Relaxed point defects in YTaO4 (C2/c)

Each is one defect in a periodic cell, named by the atoms that it adds and removes. Nearby atoms may have rearranged, and its site needn't be the most stable one. Unless it was free, the lattice is the bulk crystal's, which may come from another functional.

One interstitial Li atom (LiO96Ta24Y24, charge +1), loosely relaxed in r2SCAN:
145
Lattice="0.6019 -5.4835 11.5162 -6.9899 10.9671 0.0033 -6.9899 -10.9671 0.0033" pbc="T T T"
O -6.429 -3.162 0.613
O -9.911 2.341 0.628
O -2.921 2.316 0.613
O -6.424 7.807 0.625
O -6.038 -5.798 0.802
O -2.503 -0.327 0.81
O -5.974 5.158 0.818
O -9.472 -0.283 0.856
Y -7.818 -9.51 0.952
Ta -7.793 -4.377 0.99
Y -4.324 -4.02 0.957
Ta -4.32 1.13 0.958
Ta -11.31 1.157 0.986
Y -7.811 1.469 0.984
Ta -7.834 6.62 0.963
O -9.627 -5.839 1.136
Y -11.385 -4.05 1.085
O -13.11 -0.32 1.1
O -6.151 -0.329 1.099
O -9.633 5.163 1.103
O -9.238 -3.207 1.233
O -5.725 -8.629 1.296
O -2.234 -3.156 1.294
O -5.716 2.325 1.297
O -4.577 -2.297 2.531
O -8.064 3.195 2.546
O -8.058 -7.799 2.557
O -11.557 -2.29 2.557
O -4.155 0.349 2.732
O -11.138 0.364 2.748
O -7.635 5.843 2.73
O -7.636 -5.145 2.767
Y -5.966 -6.916 2.886
Ta -9.457 -6.615 2.901
Y -9.461 -1.431 2.886
Y -2.48 -1.429 2.873
Ta -12.964 -1.097 2.881
Ta -5.976 -1.108 2.874
Y -5.969 4.035 2.898
Ta -9.467 4.381 2.881
O -7.781 -10.615 3.005
O -4.295 -5.128 3.016
O -7.787 0.353 3.031
O -11.294 -5.151 3.054
O -3.869 -7.78 3.217
O -7.377 -2.308 3.192
O -0.374 -2.294 3.213
O -3.873 3.172 3.227
O -6.209 -8.651 4.455
O -9.711 -3.177 4.451
O -2.72 -3.165 4.452
O -6.213 2.314 4.469
O -5.791 -11.3 4.65
O -9.292 -5.826 4.676
O -2.299 -5.814 4.651
O -5.803 -0.341 4.653
Ta -7.612 -9.837 4.776
Ta -11.106 -4.361 4.823
Ta -4.12 -4.352 4.795
Y -7.614 -4.03 4.803
Ta -7.611 1.124 4.808
Y -4.118 1.445 4.79
Y -11.103 1.457 4.807
Y -7.613 6.931 4.802
O -5.931 -5.814 4.942
O -9.433 -0.338 4.949
O -2.436 -0.335 4.925
O -5.935 5.139 4.955
O -12.507 -3.173 5.147
O -5.52 -3.164 5.132
O -9.008 2.314 5.15
O -9.01 -8.657 5.15
O -4.364 -7.775 6.384
O -7.862 -2.298 6.383
O -0.866 -2.31 6.369
O -4.354 3.173 6.409
O -7.424 -10.63 6.544
O -10.934 -5.134 6.591
O -3.949 -5.128 6.575
O -7.436 0.349 6.587
Y -5.761 -12.414 6.706
Y -9.259 -6.919 6.727
Y -2.261 -6.909 6.716
Ta -5.752 -6.575 6.718
Y -5.763 -1.435 6.71
Ta -9.253 -1.105 6.726
Ta -2.273 -1.13 6.695
Ta -5.757 4.37 6.731
O -4.098 0.338 6.831
O -7.577 -5.12 6.857
O -11.082 0.359 6.874
O -7.579 5.832 6.866
O -7.158 -7.771 7.045
O -3.673 -2.311 7.044
O -10.656 -2.293 7.057
O -7.157 3.183 7.071
O -13.004 -3.159 8.307
O -6.005 -3.145 8.302
O -9.496 2.329 8.305
O -9.482 -8.693 8.374
Y -7.332 -9.533 8.514
O -5.604 -5.802 8.5
O -2.101 -0.355 8.46
O -9.089 -0.321 8.503
O -5.584 5.153 8.504
Ta -3.894 -9.829 8.638
Ta -0.421 -4.354 8.635
Ta -7.409 -4.326 8.62
Y -10.909 -4.015 8.629
Y -3.912 -4.028 8.637
Ta -3.939 1.104 8.606
Y -7.408 1.462 8.644
O -5.756 -11.292 8.782
O -9.243 -5.765 8.753
O -2.24 -5.812 8.781
O -5.693 -0.316 8.798
O -5.305 -8.643 8.975
O -1.819 -3.168 8.981
O -8.808 -3.142 8.977
O -5.302 2.321 8.986
O -7.726 -7.738 10.2
O -11.155 -2.293 10.225
O -4.157 -2.259 10.216
O -7.652 3.194 10.224
O -3.754 -10.615 10.415
O -7.267 -5.106 10.412
O -0.24 -5.124 10.413
O -3.626 0.459 10.429
Ta -5.552 -12.074 10.541
Li -9.059 -9.083 10.552
Y -5.579 -6.908 10.555
Ta -2.07 -6.592 10.554
Ta -9.058 -6.444 10.563
Y -9.058 -1.421 10.562
Y -2.07 -1.427 10.554
Ta -5.576 -1.109 10.575
Y -5.549 4.057 10.561
O -7.503 -10.506 10.683
O -10.847 -5.106 10.71
O -3.901 -5.124 10.698
O -7.374 0.351 10.702
O -6.971 -13.224 10.899
O -3.477 -7.773 10.892
O -10.391 -7.739 10.921
O -6.963 -2.294 10.896

One interstitial Cl atom (ClO40Ta10Y10, charge -1), loosely relaxed in r2SCAN:
61
Lattice="7.1906 5.4835 3.8354 7.1906 -5.4835 3.8354 3.0937 5.4835 -7.6791" pbc="T T T"
O 3.946 5.176 -6.591
O 5.487 3.171 -5.092
O 5.922 5.805 -4.932
Y 7.603 4.018 -4.802
Ta 4.092 4.361 -4.831
O 2.688 3.174 -4.463
O 7.415 2.32 -3.25
O 10.829 7.843 -3.177
O 11.262 5.191 -2.964
Y 9.464 1.458 -2.899
Ta 9.432 6.651 -2.869
Ta 6.033 1.096 -2.796
O 7.597 5.164 -2.769
O 4.523 2.181 -2.502
O 11.57 2.355 -2.532
O 8.014 7.815 -2.538
O 9.208 3.212 -1.391
O 9.531 5.893 -1.096
O 6.336 0.415 -0.984
Y 4.322 4.032 -0.965
Y 11.379 4.046 -0.955
Ta 7.775 4.358 -1.027
Ta 14.813 4.44 -0.965
Y 7.787 -1.429 -0.946
O 13.138 5.889 -0.852
O 9.47 0.314 -0.834
O 2.546 0.472 -0.757
O 6.403 3.136 -0.736
O 13.452 3.169 -0.679
O 11.087 2.151 0.557
O 4.114 2.343 0.649
O 11.433 -0.43 0.803
O 4.538 -0.316 0.825
O 7.512 5.122 0.756
O 15.035 5.137 0.839
Y 13.151 1.436 0.934
Ta 9.654 1.018 0.964
Ta 2.704 1.181 1.003
Y 6.178 1.452 0.994
Y 9.583 7.029 0.979
O 7.878 -0.391 1.138
Cl 9.815 4.359 1.104
O 12.15 4.926 1.097
O 8.258 2.203 1.345
O 9.41 -2.289 2.578
O 5.921 3.206 2.561
O 9.838 0.323 2.771
O 12.883 3.072 2.755
Ta 8.019 -1.089 2.937
O 13.043 0.373 2.91
Y 7.966 4.062 2.902
Ta 11.525 4.332 2.913
O 6.212 0.359 3.043
O 6.629 -2.274 3.242
O 10.118 3.2 3.452
O 14.73 2.307 4.47
Ta 13.287 1.119 4.711
Y 9.856 1.451 4.838
O 11.558 -0.346 4.893
O 11.916 2.293 5.247
O 13.462 0.402 6.571

One interstitial Cl atom (ClO40Ta10Y10, charge +1), loosely relaxed in r2SCAN:
61
Lattice="7.1906 5.4835 3.8354 7.1906 -5.4835 3.8354 3.0937 5.4835 -7.6791" pbc="T T T"
O 3.974 5.168 -6.596
O 5.53 3.171 -5.088
O 5.893 5.846 -4.931
Y 7.624 4.067 -4.798
Ta 4.132 4.371 -4.82
O 2.753 3.146 -4.506
O 10.877 7.796 -3.251
O 7.377 2.369 -3.228
O 11.26 5.137 -3.004
Ta 5.959 1.209 -2.931
Y 9.439 1.468 -2.894
Ta 9.473 6.619 -2.897
O 7.607 5.192 -2.76
O 11.528 2.349 -2.576
O 8.052 7.806 -2.586
O 4.568 2.386 -2.549
O 9.176 3.224 -1.35
O 6.091 0.472 -1.08
O 9.616 5.851 -1.118
Y 7.879 -1.485 -1.017
Y 4.292 4.071 -0.955
Y 11.28 4.09 -1.008
Ta 7.789 4.399 -0.981
Ta 14.774 4.393 -0.957
O 9.43 0.257 -0.915
O 12.992 5.876 -0.851
O 2.601 0.391 -0.825
O 5.962 5.89 -0.831
O 6.378 3.238 -0.62
O 13.37 3.214 -0.604
O 10.986 2.172 0.289
O 4.021 2.395 0.664
O 11.375 -0.332 0.806
O 7.993 5.135 0.817
O 14.906 5.198 0.809
O 4.549 -0.192 0.91
Ta 9.46 0.876 0.906
Y 13.165 1.444 0.935
Y 9.672 6.949 0.942
Ta 2.647 1.165 0.973
Y 6.09 1.539 1.008
O 7.879 -0.421 1.066
O 11.436 5.268 1.066
O 8.169 2.196 1.19
Cl 10.516 2.816 1.998
O 9.396 -2.336 2.544
O 5.911 3.207 2.583
O 12.981 3.332 2.613
O 9.729 0.27 2.752
Ta 8.007 -1.152 2.914
Y 7.977 4.101 2.89
Ta 11.719 4.675 2.914
O 6.248 0.335 3.016
O 6.594 -2.319 3.216
O 10.129 3.432 3.669
O 14.774 2.3 4.441
Ta 13.367 1.132 4.801
Y 9.873 1.433 4.847
O 11.542 -0.321 4.944
O 11.979 2.308 5.171
O 13.543 0.34 6.586

One interstitial Cl atom (ClO40Ta10Y10, charge +3), loosely relaxed in r2SCAN:
61
Lattice="7.1906 5.4835 3.8354 7.1906 -5.4835 3.8354 3.0937 5.4835 -7.6791" pbc="T T T"
O 4.011 5.128 -6.595
O 5.518 3.124 -5.06
O 5.915 5.782 -4.961
Ta 4.101 4.312 -4.836
Y 7.604 4.043 -4.741
O 2.686 3.118 -4.519
O 7.377 2.322 -3.156
O 10.908 7.814 -3.208
O 11.375 5.154 -3.081
Ta 5.986 1.133 -2.916
Y 9.459 1.402 -2.886
Ta 9.458 6.672 -2.885
O 7.541 5.155 -2.69
O 11.541 2.321 -2.615
O 8.009 7.815 -2.563
O 4.564 2.283 -2.526
O 9.233 3.132 -1.334
O 9.634 5.802 -1.169
O 6.07 0.288 -1.102
Y 4.317 3.97 -0.965
Y 11.315 4.043 -1.031
Ta 7.868 4.311 -0.996
Y 7.815 -1.478 -0.931
O 9.401 0.257 -0.913
Ta 14.82 4.313 -0.936
O 2.563 0.29 -0.829
O 13.005 5.782 -0.812
O 13.402 3.125 -0.714
O 6.407 3.221 -0.601
O 11.031 2.247 0.331
O 4.069 2.284 0.598
O 11.384 -0.361 0.76
Ta 9.643 1.094 0.786
Y 13.186 1.406 0.758
O 14.908 5.128 0.824
O 7.918 5.172 0.76
O 4.502 -0.289 0.881
Y 9.643 6.947 0.893
Ta 2.648 1.133 0.986
Y 6.181 1.462 1.014
O 11.323 5.195 1.025
O 7.904 -0.311 1.146
O 8.305 2.32 1.254
O 9.418 -2.263 2.507
O 5.949 3.118 2.59
O 12.735 3.163 2.64
O 10.024 0.532 2.74
Y 8.01 4.005 2.839
Ta 7.959 -1.171 2.902
Cl 11.51 1.791 2.871
Ta 11.505 4.728 2.872
O 12.987 0.538 3.002
O 6.19 0.319 3.077
O 10.278 3.165 3.101
O 6.594 -2.352 3.239
O 14.709 2.32 4.488
O 11.634 -0.361 4.982
Ta 13.372 1.095 4.96
Y 9.83 1.406 4.982
O 11.983 2.248 5.411
O 13.616 0.258 6.657

One interstitial Cl atom (ClO40Ta10Y10, atomic moments summing to 0.9 μB), loosely relaxed in r2SCAN:
61
Lattice="7.1906 5.4835 3.8354 7.1906 -5.4835 3.8354 3.0937 5.4835 -7.6791" pbc="T T T"
O 3.954 5.177 -6.59
O 5.495 3.17 -5.086
O 5.913 5.811 -4.93
Y 7.606 4.028 -4.782
Ta 4.107 4.369 -4.824
O 2.693 3.189 -4.459
O 7.393 2.318 -3.232
O 10.841 7.848 -3.168
O 11.268 5.189 -2.985
Y 9.469 1.447 -2.901
Ta 9.423 6.673 -2.889
Ta 6.028 1.105 -2.829
O 7.573 5.171 -2.782
O 11.569 2.343 -2.57
O 8.004 7.836 -2.557
O 4.532 2.185 -2.516
O 9.204 3.216 -1.439
Ta 7.778 4.362 -1.051
O 9.507 5.908 -1.13
O 6.257 0.369 -1.024
Y 4.324 4.034 -0.953
Y 11.379 4.008 -1.038
Ta 14.817 4.394 -0.962
Y 7.798 -1.427 -0.947
O 5.898 5.837 -0.877
O 9.474 0.327 -0.838
O 2.607 0.429 -0.753
O 13.059 5.846 -0.821
O 6.414 3.135 -0.722
O 13.435 3.152 -0.684
O 11.077 2.189 0.565
O 4.128 2.337 0.655
O 11.441 -0.409 0.812
O 7.615 5.102 0.775
O 14.985 5.138 0.828
O 4.574 -0.321 0.886
Ta 9.664 1.031 0.965
Ta 2.715 1.176 1.004
Y 13.138 1.437 0.954
Y 6.208 1.46 0.979
Cl 9.822 4.435 1.007
Y 9.585 7.067 0.972
O 7.877 -0.357 1.126
O 11.955 4.891 1.145
O 8.296 2.258 1.337
O 9.413 -2.28 2.572
O 5.938 3.186 2.575
O 9.843 0.336 2.771
O 12.9 3.071 2.753
Ta 8.009 -1.086 2.921
Y 7.987 4.048 2.933
O 6.221 0.359 3.037
Ta 11.549 4.312 3.019
O 6.624 -2.279 3.233
O 10.116 3.197 3.448
O 14.723 2.313 4.489
Ta 13.295 1.118 4.753
Y 9.846 1.439 4.847
O 11.547 -0.352 4.925
O 11.917 2.291 5.232
O 13.48 0.376 6.575

One interstitial Cl atom (ClO40Ta10Y10, charge +2, atomic moments summing to 0.9 μB), loosely relaxed in r2SCAN:
61
Lattice="7.1906 5.4835 3.8354 7.1906 -5.4835 3.8354 3.0937 5.4835 -7.6791" pbc="T T T"
O 3.978 5.167 -6.597
O 5.528 3.171 -5.093
O 5.89 5.846 -4.928
Y 7.623 4.069 -4.801
Ta 4.129 4.365 -4.826
O 2.742 3.153 -4.504
O 7.381 2.384 -3.219
O 10.88 7.803 -3.249
O 11.251 5.138 -3.002
Ta 5.963 1.223 -2.938
Y 9.435 1.471 -2.888
Ta 9.476 6.62 -2.896
O 7.626 5.192 -2.758
O 11.528 2.353 -2.579
O 8.056 7.812 -2.587
O 4.573 2.4 -2.548
O 9.19 3.216 -1.318
O 6.093 0.469 -1.08
O 9.614 5.854 -1.117
Y 7.86 -1.492 -1.029
Y 11.289 4.112 -1.018
Ta 7.799 4.406 -0.97
Ta 14.765 4.399 -0.953
O 9.422 0.253 -0.912
Y 4.298 4.059 -0.945
O 2.621 0.356 -0.815
O 5.968 5.878 -0.834
O 13 5.875 -0.849
O 6.402 3.228 -0.597
O 13.366 3.212 -0.605
O 10.977 2.201 0.3
O 4.029 2.387 0.663
O 11.35 -0.305 0.804
O 7.993 5.145 0.825
O 14.898 5.206 0.812
O 4.552 -0.189 0.906
Ta 9.465 0.811 0.923
Y 13.204 1.432 0.927
Y 9.663 6.962 0.937
Ta 2.647 1.169 0.983
Y 6.106 1.549 1.024
O 7.876 -0.409 1.069
O 11.421 5.295 1.053
O 8.235 2.217 1.263
Cl 10.554 2.786 1.961
O 9.387 -2.349 2.546
O 5.904 3.209 2.582
O 12.918 3.324 2.56
O 9.739 0.245 2.769
Ta 8 -1.164 2.925
Y 7.936 4.11 2.9
Ta 11.702 4.741 2.9
O 6.257 0.332 3.015
O 6.585 -2.329 3.209
O 10.172 3.363 3.603
O 14.749 2.311 4.423
Ta 13.356 1.13 4.795
O 11.54 -0.319 4.946
Y 9.857 1.411 4.855
O 11.961 2.319 5.145
O 13.529 0.346 6.585

One interstitial P atom (O40PTa10Y10, charge -3), loosely relaxed in r2SCAN:
61
Lattice="7.1906 5.4835 3.8354 7.1906 -5.4835 3.8354 3.0937 5.4835 -7.6791" pbc="T T T"
O 3.861 5.189 -6.563
O 5.434 3.154 -5.024
O 5.914 5.78 -4.97
Y 7.581 4.048 -4.775
Ta 4.064 4.39 -4.794
O 2.7 3.164 -4.439
O 10.804 7.793 -3.214
O 7.312 2.327 -3.143
O 11.195 5.133 -3.015
Ta 5.946 1.107 -2.863
Y 9.46 1.461 -2.887
Ta 9.459 6.543 -2.886
O 7.722 5.135 -2.756
O 11.607 2.327 -2.628
O 8.116 7.794 -2.559
O 4.524 2.258 -2.504
O 9.239 3.181 -1.391
O 6.164 0.443 -1.09
O 9.635 5.825 -1.091
Y 7.837 -1.389 -0.994
Y 4.318 3.966 -0.964
Y 11.337 4.047 -0.997
Ta 14.855 4.389 -0.977
Ta 7.83 4.339 -0.933
O 6.149 5.552 -0.868
O 2.465 0.446 -0.838
O 13.001 5.78 -0.8
O 9.506 0.333 -0.749
O 13.486 3.153 -0.748
O 6.484 3.09 -0.548
O 11.141 2.233 0.191
O 4.109 2.258 0.576
O 4.624 -0.353 0.82
O 11.494 -0.414 0.838
O 8.104 5.058 0.823
O 15.059 5.191 0.791
Ta 2.687 1.106 0.936
Y 13.218 1.495 0.919
Y 9.584 6.895 0.937
Y 6.24 1.411 0.969
O 7.721 -0.424 1.083
Ta 9.875 1.122 1.077
O 11.197 5.129 1.088
O 8.422 2.258 1.427
O 13.126 3.6 2.007
O 9.343 -2.389 2.452
O 5.936 3.166 2.507
Ta 7.995 -1.143 2.839
O 9.673 0.073 2.778
P 11.509 1.932 2.871
Y 7.989 4.094 2.9
Ta 11.509 4.361 2.87
O 6.19 0.342 2.998
O 6.586 -2.302 3.294
O 9.891 3.602 3.731
O 14.592 2.258 4.314
Ta 13.139 1.122 4.666
Y 9.799 1.495 4.822
O 11.517 -0.412 4.906
O 11.873 2.233 5.553
O 13.511 0.335 6.492

One interstitial P atom (O40PTa10Y10, charge +1), loosely relaxed in r2SCAN:
61
Lattice="7.1906 5.4835 3.8354 7.1906 -5.4835 3.8354 3.0937 5.4835 -7.6791" pbc="T T T"
O 3.907 5.133 -6.592
O 5.526 3.187 -5.055
O 5.801 5.848 -4.92
Ta 4.149 4.418 -4.822
Y 7.572 4.04 -4.644
O 2.753 3.204 -4.434
O 10.848 7.814 -3.181
O 7.333 2.259 -3.133
O 11.285 5.174 -3.087
Y 9.446 1.432 -2.909
Ta 9.457 6.634 -2.914
Ta 5.952 1.025 -2.828
O 7.575 5.153 -2.742
O 11.538 2.301 -2.618
O 8.056 7.818 -2.632
O 4.574 2.237 -2.49
O 9.228 3.198 -1.33
Y 11.344 4.042 -1.25
O 9.547 5.834 -1.155
O 5.974 0.14 -1.054
Y 7.909 -1.468 -1.033
Y 4.32 4.051 -0.977
Ta 7.809 4.366 -0.98
Ta 14.801 4.389 -0.98
O 9.487 0.377 -0.851
O 5.967 5.8 -0.861
O 2.411 0.453 -0.832
O 13.088 5.849 -0.833
O 13.38 3.194 -0.669
O 6.428 3.155 -0.627
O 4.05 2.359 0.595
O 11.321 5.173 0.698
O 11.399 -0.232 0.815
O 10.948 2.528 0.794
O 14.962 5.129 0.826
O 7.83 5.209 0.786
Ta 2.687 1.126 0.919
Y 13.166 1.454 0.923
Y 9.651 6.975 0.926
O 7.877 -0.316 1.05
Ta 9.566 1.023 0.967
Y 6.13 1.493 0.97
O 4.479 -0.194 1.088
O 8.259 2.288 1.316
P 10.536 4.036 1.545
O 9.408 -2.256 2.492
O 5.924 3.21 2.513
O 13.098 3.01 2.557
O 9.799 0.357 2.747
Ta 7.984 -1.12 2.836
Y 8.056 4.068 2.865
O 6.228 0.343 3.013
O 6.581 -2.289 3.221
O 10.054 3.192 3.635
Ta 11.834 3.952 3.552
O 14.758 2.336 4.487
Ta 13.41 1.066 4.741
O 11.553 -0.297 4.913
Y 9.827 1.419 4.86
O 12.014 2.443 5.002
O 13.449 0.385 6.556

One interstitial P atom (O40PTa10Y10, charge +3), loosely relaxed in r2SCAN:
61
Lattice="7.1906 5.4835 3.8354 7.1906 -5.4835 3.8354 3.0937 5.4835 -7.6791" pbc="T T T"
O 4.038 5.168 -6.609
O 5.549 3.119 -5.111
O 5.946 5.782 -4.951
Ta 4.133 4.313 -4.857
Y 7.666 4.019 -4.835
O 2.694 3.154 -4.554
O 7.408 2.354 -3.228
O 10.931 7.808 -3.236
Ta 5.979 1.216 -2.989
O 11.285 5.127 -3.003
Y 6.143 6.748 -3.013
Y 9.451 1.441 -2.907
Ta 9.518 6.62 -2.897
O 7.713 5.1 -2.776
O 4.57 2.37 -2.574
O 8.059 7.778 -2.574
O 11.502 2.35 -2.49
O 9.244 3.127 -1.19
O 6.062 0.424 -1.144
O 9.625 5.826 -1.133
Y 7.809 -1.479 -1.031
Ta 4.321 -0.519 -0.964
Y 4.324 4.057 -0.991
Y 11.271 4.088 -0.976
Ta 14.762 4.335 -0.97
Ta 7.841 4.359 -0.955
O 9.426 0.273 -0.935
O 6.099 5.813 -0.857
O 12.996 5.809 -0.863
O 2.593 0.452 -0.801
O 13.355 3.123 -0.631
O 6.427 3.19 -0.612
O 4.043 2.386 0.643
O 11.377 -0.339 0.732
O 8.012 5.154 0.83
O 14.873 5.153 0.787
O 4.545 -0.178 0.892
Ta 9.446 0.91 0.877
Y 9.617 7.012 0.881
O 7.837 -0.359 1.03
Ta 2.637 1.221 1.046
Y 6.153 1.544 1.009
O 11.038 2.227 1.02
O 11.302 5.301 0.999
O 8.285 2.291 1.314
O 9.394 -2.294 2.516
O 12.646 3.304 2.515
P 11.373 2.27 2.623
O 5.914 3.165 2.591
O 9.711 0.317 2.695
Ta 7.995 -1.121 2.891
Y 7.968 4.062 2.867
O 6.28 0.341 3.015
O 10.272 3.364 3.139
O 6.631 -2.335 3.215
O 14.695 2.324 4.379
Ta 13.379 1.06 4.807
O 11.579 -0.348 4.928
Y 9.87 1.368 4.863
O 11.993 2.29 5.155
O 13.544 0.3 6.591

One interstitial P atom (O40PTa10Y10, charge +5), loosely relaxed in r2SCAN:
61
Lattice="7.1906 5.4835 3.8354 7.1906 -5.4835 3.8354 3.0937 5.4835 -7.6791" pbc="T T T"
O 4.068 5.168 -6.555
O 5.569 3.166 -5.035
Y 7.578 4.117 -4.921
O 6.004 5.876 -4.926
Ta 4.166 4.358 -4.78
O 2.751 3.195 -4.447
Ta 9.634 6.774 -3.152
O 11.026 7.942 -3.183
O 11.123 5.218 -3.106
O 7.44 2.25 -3.025
Ta 5.876 0.871 -2.899
Y 9.661 1.251 -2.887
Y 2.697 1.562 -2.734
O 11.577 2.391 -2.626
O 4.765 2.321 -2.501
O 7.474 4.674 -2.52
O 7.939 7.327 -2.327
P 7.64 3.25 -1.85
O 9.103 3.128 -1.467
O 9.761 6.017 -1.228
O 6.196 0.325 -1.089
Y 7.845 -1.455 -0.968
Y 11.235 4.072 -1.015
Ta 14.809 4.234 -0.961
Y 4.378 4.128 -0.94
O 13.005 5.754 -0.901
O 9.448 0.335 -0.829
O 2.632 0.391 -0.767
Ta 7.865 5.852 -0.828
O 6.635 3.201 -0.722
O 13.329 3.163 -0.636
O 10.895 2.384 0.551
O 4.183 2.44 0.732
O 4.531 -0.289 0.825
O 11.481 -0.283 0.822
O 8.28 5.113 0.803
O 14.91 5.067 0.77
Y 12.908 1.564 0.891
Ta 9.614 1.075 0.971
Ta 2.756 1.213 0.996
Y 6.189 1.389 0.953
O 7.859 -0.459 1.109
O 11.413 5.19 1.078
O 8.202 2.219 1.389
O 12.922 3.224 2.514
O 9.512 -2.31 2.567
O 6.657 -2.571 2.834
O 9.835 0.286 2.759
Y 8.128 4.045 2.846
Ta 8.034 -1.214 2.852
Ta 11.519 4.38 2.915
O 6.152 0.233 2.991
O 5.91 2.924 2.991
O 13.118 0.542 3.135
O 10.161 3.167 3.199
O 14.865 2.017 4.213
Y 9.87 1.422 4.781
O 11.751 -0.272 5.005
Ta 13.239 1.272 5.097
O 11.837 2.421 5.141
O 13.607 0.208 6.628

One interstitial P atom (O40PTa10Y10, charge -2, atomic moments summing to 0.8 μB), loosely relaxed in r2SCAN:
61
Lattice="7.1906 5.4835 3.8354 7.1906 -5.4835 3.8354 3.0937 5.4835 -7.6791" pbc="T T T"
O 4.056 5.093 -6.637
O 5.56 3.151 -5.164
O 5.963 5.798 -4.954
Y 7.641 4.063 -4.816
Ta 4.136 4.323 -4.828
O 2.752 3.126 -4.448
O 7.337 2.302 -3.279
O 10.857 7.807 -3.174
O 4.316 5.069 -3.04
O 11.238 5.145 -3.014
Ta 5.941 1.13 -2.916
Y 9.46 1.433 -2.941
Ta 9.487 6.563 -2.889
O 7.681 5.225 -2.831
O 4.531 2.29 -2.56
O 8.139 7.833 -2.56
O 11.572 2.26 -2.54
O 9.255 3.323 -1.786
O 6.133 0.382 -1.133
O 9.614 5.853 -1.076
Y 7.87 -1.42 -1.004
O 9.668 0.18 -0.96
Y 4.214 4.066 -0.961
Ta 14.802 4.416 -1.003
Y 11.249 3.983 -0.916
Ta 7.691 4.572 -0.93
O 2.55 0.357 -0.845
O 12.953 5.825 -0.85
O 13.431 3.197 -0.667
O 6.184 3.373 -0.622
P 8.749 2.746 -0.104
O 11.298 2.165 0.625
O 4.057 2.32 0.628
O 4.537 -0.311 0.808
O 14.946 5.156 0.799
Ta 9.775 0.989 0.875
Y 6.259 1.542 0.867
Y 13.276 1.457 0.911
O 7.838 5.341 0.922
O 7.892 -0.344 1.022
Ta 2.696 1.095 0.954
Y 9.627 6.935 0.956
O 11.354 5.132 1.086
O 8.246 2.172 1.731
O 9.355 -2.32 2.515
O 5.921 3.245 2.504
O 12.969 3.229 2.518
Ta 8.009 -1.047 2.841
O 9.808 0.301 2.777
Y 8.045 4.057 2.874
Ta 11.556 4.387 2.871
O 6.264 0.361 2.967
O 13.152 0.458 2.995
O 6.643 -2.299 3.125
O 10.163 3.211 3.239
O 14.746 2.389 4.395
Ta 13.363 1.195 4.781
Y 9.857 1.451 4.771
O 11.52 -0.285 4.913
O 11.939 2.363 5.125
O 13.429 0.41 6.584

One interstitial P atom (O40PTa10Y10, atomic moments summing to 0.7 μB), loosely relaxed in r2SCAN:
61
Lattice="7.1906 5.4835 3.8354 7.1906 -5.4835 3.8354 3.0937 5.4835 -7.6791" pbc="T T T"
O 4.008 5.142 -6.599
O 5.524 3.177 -5.077
O 5.895 5.844 -4.913
Y 7.626 4.048 -4.81
Ta 4.143 4.397 -4.794
O 2.772 3.16 -4.479
O 7.404 2.364 -3.217
O 10.877 7.763 -3.245
O 11.217 5.107 -2.99
Ta 5.979 1.203 -2.914
Y 9.469 1.452 -2.868
Ta 9.476 6.584 -2.898
O 7.625 5.176 -2.757
O 11.572 2.326 -2.599
O 8.084 7.799 -2.568
O 4.598 2.4 -2.537
O 9.202 3.218 -1.341
O 6.119 0.439 -1.098
O 9.615 5.844 -1.107
Y 7.9 -1.46 -0.998
Y 11.315 4.084 -1.002
Ta 7.804 4.383 -0.974
O 2.599 0.345 -0.854
O 9.497 0.278 -0.883
Y 4.305 4.041 -0.934
Ta 14.816 4.399 -0.947
O 13.066 5.879 -0.855
O 6.003 5.863 -0.821
O 6.403 3.21 -0.609
O 13.413 3.222 -0.599
O 11.055 2.209 0.254
O 4.039 2.343 0.646
O 8.002 5.119 0.82
O 14.965 5.191 0.824
O 4.5 -0.261 0.885
O 11.398 -0.321 0.854
Y 9.698 6.943 0.934
Ta 9.517 0.877 1.004
Ta 2.67 1.104 0.958
Y 6.097 1.474 0.995
Y 13.189 1.455 0.959
O 11.471 5.335 1.005
O 7.883 -0.43 1.101
O 8.159 2.181 1.246
P 10.601 2.747 1.891
O 9.406 -2.386 2.538
O 5.923 3.184 2.568
O 13.032 3.312 2.582
O 9.72 0.159 2.835
Ta 11.662 4.606 2.836
Ta 8.023 -1.193 2.919
Y 8.017 4.042 2.878
O 6.23 0.307 3.01
O 6.596 -2.35 3.221
O 10.137 3.307 3.589
O 14.79 2.289 4.444
Ta 13.391 1.113 4.811
Y 9.886 1.43 4.83
O 11.582 -0.34 4.941
O 11.996 2.284 5.177
O 13.571 0.324 6.593

One interstitial P atom (O40PTa10Y10, charge +2, atomic moments summing to 0.7 μB), loosely relaxed in r2SCAN:
61
Lattice="7.1906 5.4835 3.8354 7.1906 -5.4835 3.8354 3.0937 5.4835 -7.6791" pbc="T T T"
O 4.016 5.139 -6.6
O 5.521 3.122 -5.091
O 5.924 5.78 -4.956
Y 7.657 4.033 -4.776
Ta 4.115 4.32 -4.833
O 2.697 3.139 -4.498
O 7.38 2.324 -3.211
O 10.892 7.802 -3.206
O 11.264 5.145 -3.004
Ta 5.984 1.16 -2.941
Y 9.459 1.442 -2.886
Ta 9.459 6.622 -2.886
O 7.654 5.146 -2.767
O 11.536 2.323 -2.56
O 8.025 7.803 -2.565
O 4.561 2.297 -2.53
O 9.185 3.182 -1.341
O 6.053 0.312 -1.123
O 9.591 5.834 -1.117
Y 7.832 -1.472 -0.962
Y 4.317 4.011 -0.964
Y 11.262 4.034 -0.995
Ta 7.811 4.383 -0.967
O 9.45 0.268 -0.885
Ta 14.804 4.32 -0.939
O 2.581 0.311 -0.806
O 6.093 5.808 -0.828
O 12.995 5.78 -0.816
O 13.399 3.122 -0.683
O 6.428 3.165 -0.614
O 11.019 2.257 0.385
O 4.072 2.296 0.602
O 11.43 -0.382 0.78
Y 13.203 1.347 0.807
O 7.989 5.14 0.844
O 14.902 5.14 0.828
O 4.525 -0.268 0.882
Ta 9.652 1.04 0.884
Y 9.615 6.964 0.911
Ta 2.649 1.16 1.013
Y 6.21 1.48 0.996
O 11.301 5.217 1.024
O 7.835 -0.344 1.062
O 8.33 2.299 1.315
O 9.398 -2.319 2.521
O 5.937 3.139 2.569
O 12.685 3.163 2.585
O 9.731 0.322 2.735
Ta 8.015 -1.101 2.873
P 11.507 2.024 2.871
Y 7.992 4.011 2.868
Ta 11.507 4.803 2.871
O 6.234 0.35 3.025
O 6.641 -2.302 3.247
O 10.33 3.164 3.156
O 14.685 2.3 4.428
Ta 13.363 1.041 4.859
Y 9.812 1.346 4.935
O 11.585 -0.382 4.962
O 11.995 2.257 5.358
O 13.565 0.267 6.627
